Relaxed surfaces of TaAsS (Immm)

Miller indices refer to the conventional cell with roughly a = 3.5 Å, b = 12.0 Å, c = 5.0 Å. A slab's termination, or an adsorbate's site, needn't be the most stable one. Unless it was free, the lattice is the bulk crystal's, which may come from another functional.

A (011) slab (6 As, 6 S and 6 Ta atoms), relaxed in r2SCAN+rVV10:
18
Lattice="3.545 0 0 1.7725 6.3929 0 0 0 26.7478" pbc="T T F"
As 3.545 5.139 7.373
S 1.772 2.17 7.485
Ta 3.545 0.58 8.365
Ta 1.772 4.04 9.269
As 3.545 5.877 9.927
S 3.545 2.392 10.161
S 1.772 4.115 12.062
As 1.772 0.459 12.172
Ta 3.545 2.384 12.779
Ta 1.772 5.967 13.969
As 1.772 1.5 14.576
S 3.545 4.236 14.685
S 1.772 5.96 16.587
As 1.772 2.475 16.821
Ta 3.545 4.312 17.478
Ta 3.545 1.379 18.383
S 3.545 6.181 19.262
As 1.772 3.213 19.375

A (001) slab (10 As, 10 S and 10 Ta atoms), relaxed in r2SCAN+rVV10:
30
Lattice="3.545 0 0 0 11.7658 0 0 0 27.4811" pbc="T T F"
As 1.772 0 7.427
S 1.772 3.284 8.757
S 1.772 8.481 8.757
Ta 0 1.5 8.97
Ta 0 10.266 8.97
As 0 5.883 9.721
As 1.772 0 10.106
Ta 1.772 4.356 11.182
Ta 1.772 7.409 11.182
S 0 2.504 11.323
S 0 9.261 11.323
As 0 5.883 12.445
As 1.772 0 12.463
Ta 0 1.532 13.741
S 1.772 3.41 13.741
S 1.772 8.356 13.741
Ta 0 10.234 13.741
As 1.772 0 15.018
As 0 5.883 15.036
S 0 2.504 16.158
S 0 9.261 16.158
Ta 1.772 4.356 16.299
Ta 1.772 7.409 16.299
As 1.772 0 17.375
As 0 5.883 17.76
Ta 0 1.5 18.511
Ta 0 10.266 18.511
S 1.772 3.284 18.725
S 1.772 8.481 18.725
As 1.772 0 20.054
